Relaxed structures: Pd3AuBi2Sb6

Films of Pd3AuBi2Sb6 with (0001) faces were cut to different thicknesses. Each has the bulk's composition, and bare surfaces. Indices refer to the conventional cell of the ordered crystal (R-3). The in-plane lattice was held at the bulk's, and all atoms relaxed.

The (0001) surface of Pd3AuBi2Sb6 (R-3), 3.7 Å film, relaxed in r2SCAN:
12
Lattice="9.4813 0 0 -4.7406 8.211 0 0 0 15.788" pbc="T T F"
Bi 0 0 6.874
Sb 4.741 0.109 7.098
Sb 2.464 4.051 7.098
Sb 7.017 4.051 7.098
Pd 2.37 1.369 7.894
Pd 7.111 1.369 7.894
Au 0 5.474 7.894
Pd 4.741 5.474 7.894
Sb 0 2.628 8.69
Sb -2.464 6.897 8.69
Sb 2.464 6.897 8.69
Bi 4.741 2.737 8.914

The (0001) surface of Pd3AuBi2Sb6 (R-3), 3.7 Å film, relaxed in PBEsol:
12
Lattice="9.4092 0 0 -4.7046 8.1486 0 0 0 15.788" pbc="T T F"
Bi 0 0 6.871
Sb 4.705 0.108 7.102
Sb 2.446 4.02 7.102
Sb 6.964 4.02 7.102
Pd 2.352 1.358 7.894
Pd 7.057 1.358 7.894
Au 0 5.432 7.894
Pd 4.705 5.432 7.894
Sb 0 2.608 8.686
Sb -2.446 6.844 8.686
Sb 2.446 6.844 8.686
Bi 4.705 2.716 8.917

The (0001) surface of Pd3AuBi2Sb6 (R-3), 7.4 Å film, relaxed in r2SCAN:
24
Lattice="9.4813 0 0 -4.7406 8.211 0 0 0 19.4932" pbc="T T F"
Bi 0 0 6.083
Sb -0.515 2.853 7.271
Sb 2.527 6.339 7.271
Sb -2.012 7.231 7.271
Pd 7.235 0.813 7.659
Pd 1.827 1.539 7.659
Pd 5.16 5.859 7.659
Bi 4.741 2.737 8.192
Au 0 5.474 8.26
Sb 1.565 3.521 9.45
Sb -2.474 5.096 9.45
Sb 0.909 7.806 9.45
Sb 2.474 0.378 10.043
Sb 7.917 1.953 10.043
Sb 3.831 5.879 10.043
Au 0 0 11.233
Bi 4.741 2.737 11.301
Pd -1.827 3.935 11.834
Pd 2.247 4.661 11.834
Pd -0.419 7.826 11.834
Sb 0.515 2.621 12.222
Sb -2.728 6.454 12.222
Sb 2.213 7.346 12.222
Bi 0 5.474 13.41

The (0001) surface of Pd3AuBi2Sb6 (R-3), 7.4 Å film, relaxed in PBEsol:
24
Lattice="9.4092 0 0 -4.7046 8.1486 0 0 0 19.4932" pbc="T T F"
Bi 0 0 6.119
Sb -0.535 2.835 7.296
Sb 2.517 6.268 7.296
Sb -1.982 7.194 7.296
Pd 7.147 0.798 7.659
Pd 1.822 1.56 7.659
Pd 5.145 5.791 7.659
Bi 4.705 2.716 8.19
Au 0 5.432 8.244
Sb 1.573 3.52 9.462
Sb -2.443 5.026 9.462
Sb 0.87 7.751 9.462
Sb 2.443 0.406 10.031
Sb 7.836 1.913 10.031
Sb 3.835 5.83 10.031
Au 0 0 11.249
Bi 4.705 2.716 11.303
Pd -1.822 3.872 11.834
Pd 2.262 4.635 11.834
Pd -0.44 7.79 11.834
Sb 0.535 2.597 12.197
Sb -2.723 6.387 12.197
Sb 2.188 7.313 12.197
Bi 0 5.432 13.374

The (0001) surface of Pd3AuBi2Sb6 (R-3), 11.1 Å film, relaxed in r2SCAN:
36
Lattice="9.4813 0 0 -4.7406 8.211 0 0 0 23.1984" pbc="T T F"
Bi 0 0 6.134
Sb -0.381 2.895 6.829
Sb 2.424 6.434 6.829
Sb -2.043 7.093 6.829
Pd 7.302 1.197 7.828
Pd 2.126 1.288 7.828
Pd 4.793 5.725 7.828
Bi 4.741 2.737 7.945
Au 0 5.474 8.095
Sb 1.279 3.317 9.296
Sb -2.508 5.445 9.296
Sb 1.229 7.66 9.296
Sb -1.181 2.096 10.145
Sb 3.516 6.14 10.145
Sb -2.335 8.186 10.145
Bi 4.741 2.737 10.965
Au 0 0 11.599
Pd 4.741 0 11.599
Pd -2.37 4.106 11.599
Pd 2.37 4.106 11.599
Bi 0 5.474 12.234
Sb 7.076 0.025 13.053
Sb 1.224 2.071 13.053
Sb 5.922 6.115 13.053
Sb 3.512 0.551 13.902
Sb 7.248 2.766 13.902
Sb 3.461 4.894 13.902
Au 4.741 2.737 15.103
Bi 0 5.474 15.253
Pd -0.052 2.486 15.371
Pd 2.614 6.923 15.371
Pd -2.562 7.014 15.371
Sb 6.784 1.118 16.369
Sb 2.317 1.777 16.369
Sb 5.121 5.316 16.369
Bi 0 0 17.064

The (0001) surface of Pd3AuBi2Sb6 (R-3), 11.1 Å film, relaxed in PBEsol:
36
Lattice="9.4092 0 0 -4.7046 8.1486 0 0 0 23.1984" pbc="T T F"
Bi 0 0 6.2
Sb -0.375 2.888 6.9
Sb 2.392 6.38 6.9
Sb -2.016 7.03 6.9
Pd 7.245 1.143 7.807
Pd 2.072 1.303 7.807
Pd 4.797 5.703 7.807
Bi 4.705 2.716 7.957
Au 0 5.432 8.13
Sb 1.303 3.294 9.336
Sb -2.503 5.374 9.336
Sb 1.201 7.63 9.336
Sb 2.383 0.001 10.143
Sb 8.217 2.063 10.143
Sb 3.514 6.084 10.143
Bi 4.705 2.716 10.972
Au 0 0 11.599
Pd 4.705 0 11.599
Pd -2.352 4.074 11.599
Pd 2.352 4.074 11.599
Bi 0 5.432 12.226
Sb 1.19 2.064 13.055
Sb -3.512 6.085 13.055
Sb 2.322 8.147 13.055
Sb 3.504 0.519 13.862
Sb 7.208 2.775 13.862
Sb 3.402 4.855 13.862
Au 4.705 2.716 15.069
Bi 0 5.432 15.241
Pd -0.092 2.445 15.391
Pd 2.633 6.846 15.391
Pd -2.541 7.006 15.391
Sb 6.721 1.119 16.299
Sb 2.313 1.769 16.299
Sb 5.08 5.261 16.299
Bi 0 0 16.999
